Relaxed structures: amorphous SiO2/HfO2 with an oxide layer of 75% Pr and 25% Be

Each slab has the added oxide between SiO2 below and HfO2 above. Learned potentials melted, quenched and relaxed it. DFT then relaxed only its middle, for up to 12 steps.

A slab (Be2Hf24O107Pr6Si24), relaxed in r2SCAN:
163
Lattice="10.5 0 0 0 10.5 0 0 0 29" pbc="T T F"
O 7.549 8.555 5.211
O 10.416 8.448 5.348
O 9.002 6.321 5.392
O 5.518 10.246 5.555
O 6.22 2.295 5.742
Si 8.935 7.883 5.752
O 3.552 1.296 5.852
O 8.865 1.651 5.936
O 2.024 6.709 6.005
O 2.268 9.375 5.964
O 0.997 1.225 6.081
Si 5.123 1.172 6.233
O 8.237 4.099 6.202
O 0.493 4.634 6.151
Si 1.264 8.144 6.251
Si 6.49 9.203 6.29
Si 9.44 5.14 6.42
Si 2.34 0.419 6.487
Si 7.66 2.62 6.455
Si 10.136 1.412 6.906
Si 1.809 5.321 6.871
O 5.609 8.139 7.145
O 3.163 4.462 7.173
O 7.305 10.165 7.338
O 8.773 8.165 7.361
O 9.89 0.076 7.784
O 0.75 8.021 7.801
O 5.156 1.197 7.871
O 10.246 2.674 7.934
O 9.471 5.821 7.898
O 2.434 0.303 8.096
O 7.465 2.416 8.059
Si 8.641 9.618 8.063
O 1.423 5.681 8.424
O 5.323 3.706 8.571
Si 4.047 4.688 8.565
O 4.529 6.225 8.577
Si 0.167 6.698 8.597
Si 5.025 7.752 8.621
Si 6.013 2.256 8.768
O 3.753 8.69 9.038
Si 2.843 9.966 9.403
Si 10.148 2.952 9.545
O 8.437 9.173 9.626
O 6.068 8.069 9.797
O 3.329 4.349 9.949
O 9.283 4.278 9.913
O 1.113 3.089 10.2
O 10.336 6.802 10.153
O 3.737 0.479 10.287
O 9.372 1.728 10.269
O 6.204 1.87 10.309
O 1.508 9.618 10.286
O 7.839 6.474 10.511
Si 7.512 8.144 10.533
Si 9.249 5.696 10.674
Si 2.338 3.738 11.057
Si 3.567 0.957 11.807
Si 9.309 1.498 11.873
Si 6.261 1.985 11.944
O 3.074 2.499 11.869
Si 1.124 9.772 11.875
O 10.241 0.18 12.143
O 7.528 8.492 12.073
O 2.06 4.794 12.197
O 9.534 5.412 12.228
O 7.747 1.337 12.359
O 5.046 0.96 12.505
O 5.931 3.454 12.472
O 2.478 10.479 12.516
O 9.947 2.794 12.61
O 0.784 8.421 12.625
Pr 6.574 5.789 13.03
Si 9.563 4.177 13.351
Pr 1.529 6.462 13.694
Pr 8.988 9.072 13.988
O 8.123 4.2 14.052
Pr 3.951 3.349 14.366
O 4.74 5.738 14.361
O 7.898 6.89 14.412
O 0.058 4.772 14.465
O 2.558 1.596 14.878
O 9.836 0.89 15.06
O 10.314 7.49 15.119
O 5.571 1.962 15.303
O 2.307 7.594 15.643
Pr 4.348 10.494 15.602
Hf 9.011 5.822 15.671
O 7.616 9.712 15.673
O 2.713 4.871 15.79
O 5.129 8.252 15.802
Pr 7.839 1.901 16.022
Hf 1 1.22 16.13
Hf 3.992 6.592 16.136
Be 0.874 7.386 16.237
O 8.197 4.216 16.682
O 2.574 0.085 17.023
O 0.73 2.962 16.953
Hf 6.914 8.536 17.048
O 7.955 6.736 17.079
O 0.247 6.293 17.228
Hf 1.67 4.601 17.64
O 5.736 10.191 17.561
O 0.216 10.283 17.619
O 5.535 6.489 17.657
O 3.019 6.289 18.004
O 6.308 3.045 18.143
Hf 7.059 5.083 18.133
O 8.329 1.27 18.353
O 3.178 3.611 18.378
O 8.328 8.828 18.577
Be 7.072 1.892 18.851
Hf 1.921 10.187 18.893
Hf 10.017 6.628 19.241
O 3.393 8.729 19.182
Hf 9.466 10.323 19.179
O 3.537 1.024 19.323
Hf 4.609 2.9 19.364
O 8.403 5.498 19.407
Hf 4.391 6.801 19.352
Hf 4.955 10.051 19.358
O 0.791 5.162 19.562
O 5.484 4.912 19.738
O 0.502 8.487 19.687
O 0.689 0.974 19.817
O 5.836 8.238 19.767
O 6.063 1.296 19.851
O 4.615 3.102 21.438
O 9.867 3.106 21.428
O 4.616 6.599 21.437
O 9.867 6.598 21.427
O 4.62 10.099 21.435
O 9.87 10.098 21.427
O 1.895 3.094 21.629
O 7.142 3.098 21.632
O 1.895 6.594 21.631
O 7.144 6.597 21.633
O 1.897 10.095 21.626
O 7.145 10.097 21.628
Hf 0.785 1.343 21.911
Hf 6.032 1.346 21.921
Hf 0.781 4.844 21.914
Hf 6.03 4.848 21.922
Hf 0.784 8.343 21.912
Hf 6.033 8.348 21.921
Hf 3.365 3.093 23.021
Hf 8.62 3.097 23.015
Hf 3.367 6.593 23.021
Hf 8.621 6.595 23.016
Hf 3.367 10.093 23.019
Hf 8.621 10.095 23.013
O 2.22 1.342 23.443
O 4.663 1.347 23.393
O 7.475 1.346 23.442
O 9.915 1.349 23.381
O 2.219 4.842 23.444
O 4.66 4.848 23.396
O 7.473 4.847 23.446
O 9.913 4.849 23.388
O 2.22 8.345 23.443
O 4.662 8.346 23.392
O 7.474 8.348 23.444
O 9.915 8.346 23.384

A slab (Be2Hf24O107Pr6Si24), relaxed in r2SCAN:
163
Lattice="10.5 0 0 0 10.5 0 0 0 29" pbc="T T F"
O 5.884 4.93 5.37
O 6.747 2.186 5.456
O 7.482 9.965 5.522
O 4.007 6.961 5.655
O 6.456 7.503 5.668
O 4.28 2.982 5.819
O 2.395 1.121 5.938
O 2.08 8.963 5.863
Si 5.82 3.424 6.026
O 1.711 3.65 6.022
O 1.597 6.34 5.992
Si 5.43 6.338 6.098
Si 7.099 0.85 6.323
Si 2.645 7.499 6.344
Si 7.484 8.54 6.334
O 9.919 5.189 6.442
O 8.898 7.745 6.381
Si 2.865 2.581 6.459
Si 1.023 4.974 6.633
Si 1.762 10.338 6.693
O 0.201 0.15 7.022
O 5.765 0.5 7.222
O 8.332 1.097 7.343
Si 9.241 6.435 7.271
O 6.34 3.605 7.567
O 5.428 6.012 7.713
O 2.886 7.628 7.949
O 7.07 8.876 7.882
O 7.943 5.783 7.962
O 3.097 2.569 8.058
O 2.472 10.2 8.137
Si 9.657 0.679 8.153
O 1.308 4.886 8.235
Si 6.574 5.019 8.35
O 10.321 6.966 8.392
Si 6.027 9.979 8.473
O 10.076 2.051 8.947
Si 3.154 8.936 8.871
O 4.735 9.194 9.001
O 9.34 10.022 9.25
Si 0.504 5.742 9.321
Si 3.386 2.611 9.658
O 6.79 0.01 9.816
O 6.421 4.96 9.931
O 10.089 4.568 9.991
O 2.345 1.434 10.183
O 4.823 2.241 10.215
Si 9.723 3.005 10.248
O 2.894 4.038 10.283
O 2.524 9.052 10.351
Si 8.178 9.787 10.369
O 1.493 6.275 10.474
O 8.155 3.181 10.708
O 7.897 8.219 10.722
Si 2.534 0.09 11.007
Si 7.286 4.49 11.215
Si 2.487 5.232 11.297
O 10.419 2.344 11.566
O 8.49 0.089 11.716
O 8.168 5.779 11.765
O 1.117 10.394 11.845
O 3.633 6.101 11.925
O 3.789 0.003 11.992
Si 7.815 7.351 12.114
Pr 5.652 1.528 12.241
O 6.343 4.018 12.428
Si 0.604 1.288 12.55
O 1.698 4.476 12.543
O 6.325 7.289 12.794
O 2.004 1.859 13.122
O 8.748 8.107 13.211
Pr 2.584 8.549 13.169
O 6.257 9.825 13.476
O 1.151 6.822 13.624
Be 5.652 8.447 13.624
Pr 4.996 5.606 13.741
Hf 8.135 10.339 13.672
O 10.201 0.796 13.816
O 7.509 1.676 13.803
Si 1.337 5.238 13.932
Si 2.88 1.427 14.435
O 4.222 2.339 14.441
O 4.427 7.914 14.435
O 10.484 4.77 14.654
O 3.219 10.379 14.724
Pr 8.245 3.616 14.946
O 2.679 5.237 14.964
Pr 9.915 7.268 15.137
O 5.923 4.13 15.298
O 0.994 9.105 15.324
O 1.786 1.813 15.615
Be 4.761 3.248 15.621
O 8.739 9.547 15.594
Hf 0.044 0.335 15.791
O 8.19 5.866 15.781
O 9.188 1.775 16.238
Pr 3.003 9.013 16.764
O 3.804 3.514 16.873
Hf 2.642 5.279 16.981
O 1.366 6.931 17.154
O 6.559 7.445 17.334
O 1.324 0.283 17.439
O 6.665 0.263 17.35
O 7.832 3.718 17.423
Hf 7.794 9.055 17.426
Hf 2.518 2.096 17.514
O 1.279 3.822 17.484
Hf 7.866 5.733 17.729
O 3.982 0.847 17.826
O 4.009 6.436 17.768
O 9.212 7.6 17.782
Hf 8.013 1.824 17.955
O 9.168 10.351 18.177
O 4.263 8.975 18.81
O 9.522 5.414 18.909
Hf 0.363 7.103 18.92
Hf 5.45 0.173 19.02
Hf 5.373 7.281 18.985
Hf 0.285 0.34 19.149
Hf 0.177 3.839 19.138
O 9.58 2.14 19.18
O 1.619 2.019 19.442
O 6.689 5.753 19.414
O 1.111 8.954 19.44
O 6.798 9.024 19.422
O 6.703 1.767 19.5
O 1.528 5.486 19.513
O 0.276 0.257 21.158
O 5.527 0.255 21.16
O 0.272 3.745 21.169
O 5.523 3.744 21.162
O 0.274 7.243 21.158
O 5.525 7.245 21.156
O 2.8 0.247 21.349
O 2.796 7.241 21.347
O 8.05 0.251 21.357
O 2.797 3.744 21.362
O 8.048 3.748 21.365
O 8.047 7.249 21.353
Hf 1.68 1.995 21.648
Hf 1.68 5.492 21.647
Hf 6.932 5.497 21.645
Hf 1.684 8.995 21.635
Hf 6.935 8.999 21.643
Hf 6.932 1.998 21.65
Hf 4.266 0.244 22.74
Hf 9.52 0.248 22.743
Hf 4.268 3.742 22.745
Hf 4.265 7.242 22.735
Hf 9.516 7.248 22.74
Hf 9.516 3.747 22.752
O 0.308 1.994 23.122
O 5.556 1.996 23.119
O 0.307 5.499 23.119
O 5.556 5.496 23.112
O 0.308 8.999 23.102
O 5.556 8.995 23.107
O 3.117 1.99 23.174
O 8.368 1.997 23.179
O 3.118 5.497 23.171
O 8.366 5.503 23.173
O 3.117 8.992 23.16
O 8.369 8.998 23.171

A slab (Be2Hf24O107Pr6Si24), relaxed in r2SCAN:
163
Lattice="10.5 0 0 0 10.5 0 0 0 29" pbc="T T F"
O 0.84 8.941 5.255
O 9.098 7.178 5.497
O 3.725 9.862 5.518
O 5.346 7.885 5.574
O 6.382 10.398 5.709
O 1.665 0.791 5.822
O 8.989 4.465 5.76
O 8.192 1.866 5.915
O 2.261 3.598 5.986
O 4.191 5.452 5.95
O 6.791 5.821 5.975
Si 9.937 8.491 6.034
Si 2.143 9.735 5.959
Si 5.168 9.394 6.142
O 8.937 9.77 6.124
Si 8.383 5.905 6.244
Si 7.77 0.373 6.423
Si 5.375 6.476 6.373
Si 1.586 2.216 6.584
Si 9.028 3.075 6.611
O 0.037 2.566 6.79
Si 2.922 4.879 6.778
O 1.899 6.135 7.017
O 2.336 8.826 7.32
O 10.449 7.977 7.489
Si 1.474 7.513 7.797
O 5.347 9.317 7.77
O 8.534 5.994 7.869
O 7.542 0.557 8.018
O 2.355 1.893 7.97
O 5.153 6.781 7.97
O 8.458 3.424 8.109
O 3.437 4.273 8.209
Si 5.214 8.133 8.885
Si 2.932 2.97 9.024
Si 8.52 4.809 8.98
O 1.585 7.205 9.356
Si 7.342 0.461 9.634
O 4.526 2.76 9.692
O 6.997 4.598 9.668
O 9.868 4.864 9.829
O 3.916 8.555 9.8
O 6.352 7.673 9.943
O 1.746 3.469 10.011
O 7.21 2.072 10.081
Si 6.084 3.28 10.159
O 8.707 10.242 10.293
O 6.158 10.391 10.527
Si 0.582 4.317 10.748
Si 1.133 7.293 10.879
O 10.265 8.114 11.059
O 1.086 5.736 11.435
Si 3.708 8.79 11.39
Si 9.068 9.172 11.504
Si 6.383 7.549 11.577
O 5.984 3.453 11.786
O 2.355 7.886 11.795
O 0.024 3.348 11.874
O 3.249 10.267 11.922
O 7.767 8.306 11.969
O 6.343 6.049 12.151
O 5.035 8.302 12.164
O 3.924 4.948 12.515
Pr 6.904 1.214 12.569
Si 5.494 4.757 12.772
O 9.538 10.008 12.787
Si 9.864 3.575 13.341
O 9.157 5.064 13.344
Si 3.409 0.475 13.387
O 4.821 1.179 13.601
O 8.744 2.452 13.58
O 2.127 1.387 13.815
Pr 2.264 5.838 13.772
O 5.979 4.307 14.238
O 0.582 3.612 14.415
Pr 0.482 10.086 14.536
O 3.412 9.897 14.612
O 6.967 0.672 14.816
Si 8.888 5.768 14.793
O 4.119 6.705 14.778
O 7.933 7.055 14.823
O 1.667 8.037 15.144
O 10.393 6.184 15.326
O 2.891 4.368 15.403
Hf 2.125 2.657 15.517
O 5.617 8.781 15.478
Hf 5.184 0.281 15.717
Pr 8.077 2.337 15.864
O 8.491 4.647 15.908
Be 0.434 7.495 15.947
Hf 3.586 8.169 15.929
O 10.442 1.362 15.983
O 9.775 8.745 16.11
O 3.996 1.947 16.258
Pr 5.027 5.084 16.251
Hf 7.372 8.303 16.275
O 3.961 9.852 17.241
O 6.819 10.3 17.213
O 6.481 6.809 17.259
O 3.456 6.83 17.437
O 1.396 3.035 17.47
O 6.268 2.997 17.46
Pr 10.334 4.937 17.483
O 0.788 7.121 17.556
Be 4.626 2.539 17.72
O 1.29 10.223 17.71
Hf 0.107 1.437 18.011
O 9.067 2.763 18.11
O 3.968 3.971 18.096
Hf 10.295 8.834 18.137
O 8.392 8.187 18.27
O 9.316 0.07 18.776
O 3.904 1.618 18.933
O 8.582 5.251 18.905
Hf 2.971 10.304 18.96
Hf 7.374 3.425 19.117
Hf 2.366 7.005 19.11
Hf 7.353 10.212 19.128
Hf 2.585 3.249 19.227
Hf 7.181 6.707 19.154
O 1.497 5.045 19.514
O 3.512 8.535 19.543
O 6.707 1.534 19.682
O 1.3 1.583 19.653
O 6.178 5.008 19.677
O 0.919 8.399 19.722
O 6.375 8.553 19.728
O 2.385 3.282 21.326
O 7.634 3.293 21.317
O 2.387 6.788 21.324
O 7.637 6.779 21.317
O 2.383 10.284 21.325
O 7.632 10.281 21.317
O 5.107 3.287 21.512
O 10.36 3.287 21.512
O 5.11 6.785 21.51
O 10.363 6.787 21.517
O 5.106 10.287 21.513
O 10.357 10.287 21.511
Hf 0.977 1.536 21.808
Hf 6.223 1.536 21.8
Hf 0.979 5.036 21.808
Hf 6.231 5.036 21.803
Hf 0.979 8.537 21.81
Hf 6.226 8.536 21.799
Hf 3.645 3.284 22.908
Hf 8.892 3.285 22.901
Hf 3.647 6.784 22.906
Hf 8.892 6.783 22.903
Hf 3.642 10.284 22.908
Hf 8.89 10.284 22.901
O 2.351 1.534 23.279
O 4.793 1.536 23.332
O 7.6 1.537 23.265
O 10.04 1.535 23.329
O 2.356 5.037 23.278
O 4.798 5.035 23.33
O 7.603 5.038 23.278
O 10.045 5.034 23.331
O 2.353 8.537 23.281
O 4.796 8.534 23.329
O 7.601 8.533 23.269
O 10.042 8.537 23.333

A slab (Be2Hf24O107Pr6Si24), relaxed in r2SCAN:
163
Lattice="10.5 0 0 0 10.5 0 0 0 29" pbc="T T F"
O 9.739 0.756 5.163
O 1.187 9.284 5.293
O 9.006 8.667 5.491
O 8.738 3.546 5.59
O 8.251 6.157 5.575
Si 10.173 9.781 5.75
O 3.973 8.956 5.893
O 6.047 0.08 6.008
O 2.245 6.961 5.95
Si 9.345 2.083 6.074
O 5.645 2.652 6.1
O 3.972 4.904 6.099
O 6.487 8.022 6.162
Si 2.411 8.58 6.165
Si 8.047 7.609 6.288
Si 8.325 4.835 6.512
O 3.032 2.526 6.618
Si 5.438 9.182 6.568
O 0.265 2.458 6.74
Si 4.377 3.445 6.731
Si 6.451 1.424 6.812
O 8.058 1.578 6.934
Si 2.793 5.747 6.878
Si 1.647 2.975 7.373
O 1.712 4.614 7.35
O 6.914 4.845 7.359
O 10.213 9.863 7.371
O 9.506 5.06 7.624
O 2.159 9.079 7.701
O 8.411 7.379 7.897
O 3.34 6.514 8.191
O 5.422 9.258 8.211
O 5.941 1.275 8.345
O 4.755 3.789 8.292
O 0.404 7.352 8.294
Si 0.667 8.96 8.315
Si 9.608 6.411 8.523
Si 6.05 4.673 8.74
O 1.731 2.239 8.802
Si 5.975 10.416 9.201
O 5.463 5.942 9.525
O 7.145 3.984 9.737
Si 3.971 6.573 9.687
O 7.478 10.036 9.725
O 0.662 9.405 9.862
O 9.1 5.891 9.974
Si 1.607 2.769 10.346
O 1.044 4.355 10.444
O 5.054 0.201 10.492
O 4.28 7.946 10.502
Si 8.196 4.744 10.706
O 3.009 5.842 10.768
O 3.132 2.754 10.941
O 0.641 7.07 11.11
O 0.554 1.947 11.197
Si 7.721 9.473 11.237
Si 1.483 5.675 11.285
Si 0.333 8.712 11.296
O 6.757 8.182 11.424
O 9.229 9.021 11.528
O 9.059 3.778 11.655
O 7.31 5.576 11.796
Si 5.206 8.008 11.846
Si 5.384 0.232 12.079
Be 10.221 2.81 12.107
O 7.03 0.115 12.234
O 5.083 4.063 12.185
Si 3.928 2.917 12.331
O 1.155 9.108 12.598
O 4.723 1.532 12.743
Si 5.995 5.277 12.722
O 5.104 6.651 12.75
O 4.762 9.339 12.681
O 1.316 5.439 12.924
O 2.914 3.267 13.523
O 0.092 3.127 13.587
Pr 9.148 5.029 13.83
Be 1.495 3.949 13.874
O 6.774 4.901 14.081
Pr 1.314 7.522 14.201
O 9.577 7.316 14.635
O 1.464 4.252 15.451
O 5.759 2.356 15.662
O 8.672 3.902 15.745
O 5.344 8.475 15.709
Pr 10.228 2.046 15.877
Pr 3.471 2.824 15.866
Hf 6.598 4.094 16.008
O 4.882 5.115 15.955
O 1.927 1.025 16.065
O 2.487 6.762 16.08
O 8.455 0.619 16.384
Hf 4.444 6.998 16.504
Hf 8.898 7.531 16.534
Pr 6.039 0.081 16.554
O 10.188 6.015 16.926
O 7.528 6.08 16.972
Hf 1.56 5.289 17.267
O 7.567 8.816 17.466
O 10.189 8.68 17.647
O 3.279 9.039 17.711
O 3.016 4.023 17.818
Hf 2.207 0.234 17.886
O 3.889 1.428 17.899
O 0.071 3.594 17.862
O 7.176 3.604 17.918
O 0.153 0.838 18.016
Hf 8.879 4.772 18.058
Hf 8.809 10.391 18.294
O 4.721 6.773 18.457
O 6.8 0.705 18.613
O 1.698 6.645 18.878
O 9.043 6.436 19.214
Pr 6.86 7.527 19.314
Hf 3.409 2.838 19.435
Hf 3.419 8.012 19.444
Hf 0.057 7.78 19.485
O 1.987 1.353 19.595
Hf 0.183 2.36 19.559
Hf 7.115 2.426 19.56
O 8.906 1.349 19.741
O 8.773 3.825 19.926
O 8.868 9.044 19.943
O 1.677 9.081 19.931
O 5.286 3.412 19.968
O 5.112 8.952 20.01
O 1.687 3.803 20.059
O 3.502 2.58 21.636
O 6.99 2.578 21.639
O 10.478 2.58 21.634
O 3.512 7.832 21.629
O 7.002 7.829 21.634
O 10.492 7.83 21.632
O 3.5 5.107 21.832
O 6.996 5.108 21.837
O 10.495 5.106 21.831
O 3.498 10.359 21.823
O 6.996 10.359 21.831
O 10.493 10.358 21.825
Hf 1.745 3.999 22.116
Hf 5.248 3.994 22.125
Hf 8.742 3.993 22.122
Hf 1.747 9.249 22.109
Hf 5.249 9.245 22.113
Hf 8.744 9.244 22.115
Hf 3.494 1.33 23.217
Hf 6.992 1.331 23.224
Hf 10.489 1.331 23.216
Hf 3.503 6.585 23.217
Hf 7.001 6.585 23.224
Hf 10.498 6.583 23.218
O 1.743 0.19 23.634
O 5.24 0.184 23.64
O 8.745 0.185 23.642
O 1.737 2.63 23.584
O 5.242 2.627 23.602
O 8.736 2.628 23.6
O 1.749 5.443 23.64
O 5.248 5.439 23.649
O 8.751 5.437 23.646
O 1.753 7.883 23.581
O 5.253 7.881 23.592
O 8.749 7.88 23.595

A slab (Be2Hf24O107Pr6Si24), relaxed in r2SCAN:
163
Lattice="10.5 0 0 0 10.5 0 0 0 29" pbc="T T F"
O 0.157 7.94 5.331
O 8.508 2.124 5.364
O 2.84 7.321 5.414
O 8 7.351 5.375
O 0.565 1.267 5.518
O 2.162 9.77 5.528
O 5.884 2.443 5.604
O 5.411 6.386 5.579
O 3.276 1.653 5.735
O 7.429 4.682 5.732
O 9.048 9.944 5.73
Si 1.643 8.293 5.911
Si 9.534 1 5.997
Si 7.337 3.072 6.037
Si 9.2 8.319 5.981
Si 1.981 0.748 6.144
Si 6.974 6.236 6.05
Si 3.934 6.487 6.273
O 3.195 5.057 6.498
Si 4.66 1.943 6.553
O 4.979 0.571 7.369
O 1.437 8.235 7.508
O 9.583 1.3 7.6
O 7.467 2.858 7.645
O 4.41 3.12 7.642
O 9.196 7.953 7.584
O 7.012 6.582 7.652
O 4.149 7.168 7.715
O 1.915 0.639 7.789
Si 3.121 4.091 7.786
O 1.792 3.168 7.918
O 7.395 0.229 8.215
Si 8.22 1.629 8.403
Si 5.835 0.018 8.622
Si 8.152 7.243 8.612
Si 1.863 1.843 8.881
O 5.635 8.942 8.925
O 3.286 4.908 9.122
Si 4.415 7.876 9.127
Si 1.5 8.276 9.113
O 3.036 8.624 9.527
O 0.992 6.786 9.622
O 3.165 1.937 9.821
O 0.616 9.39 9.837
O 5.552 0.927 9.898
O 0.639 1.537 9.875
O 8.226 2.106 9.935
O 8.299 7.104 10.123
Be 3.664 5.693 10.284
O 4.747 6.851 10.319
Si 0.422 0.191 10.806
Si 4.44 1.703 10.774
Si 1.133 6.091 11.092
O 9.332 0.127 11.152
O 5.022 3.11 11.318
Si 8.468 1.469 11.415
O 0.158 4.806 11.414
O 2.671 5.869 11.465
O 4.045 0.69 11.945
O 6.374 5.387 12
O 0.559 7.245 12.126
O 1.216 0.289 12.161
O 9.352 2.591 12.206
O 7.202 0.968 12.26
Si 5.547 4.082 12.526
Pr 8.328 6.562 12.505
O 2.859 8.783 12.636
Si 10.259 3.819 12.719
Pr 4.623 7.004 12.903
Si 3.753 10.155 13.125
Si 1.536 7.983 13.229
O 4.251 4.686 13.312
O 1.006 3.243 13.572
O 6.459 3.268 13.571
O 5.133 9.391 13.568
O 9.369 4.819 13.654
O 7.812 8.569 13.792
Hf 7.151 0.023 14.003
O 0.519 8.853 14.082
O 2.24 6.837 14.178
O 3.104 0.387 14.385
Pr 0.624 0.732 14.369
O 6.301 6.684 14.52
O 8.812 0.66 14.696
Pr 2.456 4.543 14.825
Si 7.452 7.623 15.136
Be 9.247 5.176 15.287
O 8.827 6.763 15.322
O 6.033 1.032 15.382
Hf 6.366 2.977 15.474
O 4.607 3.774 15.971
O 7.961 4.212 16.026
O 0.196 5.049 16.038
Pr 0.7 7.993 16.215
O 1.479 10.163 16.348
O 7.065 8.631 16.364
Pr 3.784 10.09 16.542
O 3.031 7.831 16.922
O 2.24 3.633 17.125
O 6.31 2.787 17.711
O 9.658 2.981 17.803
O 9.516 8.494 17.815
Hf 4.06 3.587 17.898
Hf 0.604 4.478 17.921
Hf 7.93 4.223 18.028
Hf 7.629 9.329 18.203
O 1.084 6.42 18.325
O 5.871 10.349 18.43
O 3.795 1.63 18.474
O 6.572 5.633 18.453
O 3.725 5.483 18.652
O 9.309 5.491 18.706
Hf 2.812 7.513 18.835
O 3.137 9.552 18.833
O 8.18 0.657 18.931
O 0.692 0.55 19.228
Hf 6.301 1.583 19.281
Hf 9.812 1.894 19.45
Hf 9.874 7.33 19.356
Hf 2.532 0.619 19.668
O 7.919 3.03 19.848
O 0.858 3.251 19.81
Hf 5.323 5.75 19.849
O 7.999 8.221 19.836
O 4.888 3.481 19.868
O 4.566 7.601 19.916
O 1.073 8.253 19.932
O 2.76 4.718 21.489
O 6.257 4.725 21.487
O 9.759 4.719 21.485
O 2.761 9.967 21.488
O 6.258 9.974 21.485
O 9.755 9.97 21.486
O 2.758 2.189 21.681
O 6.257 2.197 21.679
O 9.759 2.192 21.681
O 2.758 7.439 21.683
O 6.258 7.447 21.686
O 9.758 7.442 21.676
Hf 1.009 3.306 21.971
Hf 4.507 3.31 21.97
Hf 8.008 3.311 21.968
Hf 1.009 8.556 21.968
Hf 4.506 8.559 21.973
Hf 8.009 8.561 21.969
Hf 2.757 0.72 23.073
Hf 6.257 0.724 23.069
Hf 9.757 0.721 23.071
Hf 2.757 5.97 23.074
Hf 6.257 5.973 23.074
Hf 9.757 5.972 23.068
O 1.008 4.676 23.442
O 4.509 4.678 23.445
O 8.008 4.678 23.442
O 1.006 9.926 23.439
O 4.509 9.928 23.446
O 8.008 9.928 23.444
O 1.008 1.868 23.5
O 4.507 1.869 23.497
O 8.007 1.871 23.494
O 1.005 7.119 23.497
O 4.506 7.119 23.501
O 8.011 7.121 23.496

A slab (Be2Hf24O107Pr6Si24), relaxed in r2SCAN:
163
Lattice="10.5 0 0 0 10.5 0 0 0 29" pbc="T T F"
O 2.934 7.616 5.178
O 2.021 5.082 5.332
O 2.283 10.496 5.547
O 10.009 3.853 5.697
O 4.697 5.555 5.737
Si 3.159 6.142 5.862
O 1.854 2.555 5.952
O 7.084 4.106 5.953
Si 1.091 3.98 6.13
Si 2.674 8.983 6.06
O 6.705 0.15 6.311
Si 2.622 1.268 6.53
O 4.266 1.364 6.518
Si 8.585 3.684 6.544
O 9.384 10.019 6.507
Si 6.032 5.204 6.627
O 4.204 9.258 6.638
Si 5.177 0.056 6.917
O 8.49 2.088 6.888
O 6.965 6.523 6.88
O 1.292 8.655 6.892
Si 8.154 0.487 7.038
O 9.471 7.399 7.11
Si 10.236 8.835 7.303
O 2.877 6.383 7.45
O 1.141 4.42 7.697
O 8.774 4.814 7.724
Si 8.352 6.4 7.743
O 2.164 1.002 8.09
O 5.543 4.683 8.1
Si 2.068 5.465 8.513
O 5.476 10.496 8.48
O 8.065 0.122 8.616
O 10.206 9.215 8.884
O 1.046 6.36 9.333
O 8.204 6.776 9.31
O 3.212 4.758 9.392
Si 2.384 1.346 9.639
Si 4.803 5.107 9.561
Si 9.055 10.009 9.717
O 1.655 2.775 9.887
Si 4.986 0.057 10.006
O 3.936 1.305 10.022
O 4.801 6.632 10.172
O 4.263 9.176 10.457
O 9.669 0.698 10.61
O 1.7 0.339 10.729
O 5.275 4.099 10.746
Si 8.571 7.334 10.784
O 8.38 8.963 10.76
Si 1.072 6.462 10.941
O 6.201 0.539 10.952
Si 4.059 7.72 11.22
O 10.122 7.086 11.267
O 2.443 7.232 11.311
Si 1.65 3.409 11.378
O 1.099 4.911 11.527
Si 0.421 0.785 11.603
O 7.508 6.756 11.835
O 3.084 3.14 12.019
O 0.581 2.364 12.121
Si 4.63 3.648 12.179
Si 6.532 1.122 12.44
O 8.066 1.429 12.731
O 4.513 7.864 12.737
O 5.518 2.392 12.767
O 0.266 10.408 12.95
O 7.787 4.55 13.291
O 4.566 4.725 13.348
Si 7.714 6.174 13.366
O 6.165 10.458 13.508
O 9.046 7.015 13.839
O 2.236 8.697 13.894
Pr 9.519 2.886 13.979
Pr 8.366 9.661 14.138
Si 1.175 9.825 14.269
Be 10.055 6.021 14.421
O 6.542 6.542 14.421
O 1.048 5.889 14.545
Pr 3.283 6.447 14.511
Pr 4.21 9.837 14.473
O 2.098 0.533 14.867
Pr 6.186 4.006 15.055
O 9.485 4.806 15.234
O 10.467 9.335 15.178
O 0.962 2.896 15.396
O 8.82 1.273 15.518
O 4.515 8.208 15.983
O 7.607 8.628 15.992
O 4.855 5.471 16.104
Hf 0.676 4.696 16.349
Hf 6.369 7.036 16.451
O 6.509 2.244 16.638
O 2.441 5.526 16.638
Hf 2.043 1.73 16.663
O 7.308 5.242 16.758
O 3.728 2.931 16.928
O 3.816 0.288 17.056
Pr 9.86 8.519 17.22
Hf 8.323 1.738 17.37
O 1.873 7.97 17.613
O 10.316 6.191 17.671
O 1.063 0.423 17.778
O 9.25 3.466 17.834
O 1.35 3.383 17.896
Hf 3.858 4.971 17.878
Hf 3.67 8.795 17.858
Hf 5.039 1.778 18.032
O 4.845 6.912 18.167
O 9.033 10.466 18.19
Hf 8.53 5.331 18.347
O 7.575 7.214 18.285
O 6.867 0.967 18.817
O 5.224 3.739 18.858
O 5.261 9.395 18.982
Be 7.768 10.207 18.972
Hf 1.285 7.031 19.391
O 0.126 8.664 19.486
O 2.584 5.365 19.573
Hf 0.461 0.182 19.707
Hf 0.471 3.411 19.671
Hf 6.085 7.621 19.686
O 4.443 1.451 19.933
O 2.954 8.355 19.861
O 1.765 1.824 20.005
O 9.66 1.85 19.976
O 7.593 4.704 20.01
O 10.121 5.285 20.01
O 7.498 9.26 20.097
Hf 5.845 0.141 20.768
Hf 5.851 3.938 20.812
O 5.016 5.925 20.791
O 7.379 7.04 21.205
O 6.747 2.195 21.257
O 5.331 8.561 21.398
O 1.804 10.369 21.396
O 1.439 3.725 21.522
O 1.658 6.985 21.536
O 9.815 10.344 21.52
Hf 3.015 1.733 21.659
Hf 8.621 1.59 21.811
O 4.064 3.551 21.811
Hf 2.958 5.346 21.836
Hf 8.654 5.413 21.776
O 9.701 7.203 21.774
Hf 3.246 8.77 21.845
O 9.31 3.509 22.015
O 4.242 0.194 22.083
O 7.314 0.006 22.179
Hf 8.317 8.712 22.181
O 6.745 4.925 22.556
Hf 5.872 6.789 22.635
O 3.876 6.936 22.896
Hf 0.622 10.443 23.109
Hf 0.446 3.558 23.216
Hf 0.561 7.096 23.235
O 1.835 1.774 23.321
O 9.83 1.593 23.503
O 1.827 5.2 23.544
O 1.915 8.821 23.475
O 9.851 5.383 23.556
O 7.147 7.916 23.586
O 9.888 8.853 23.66
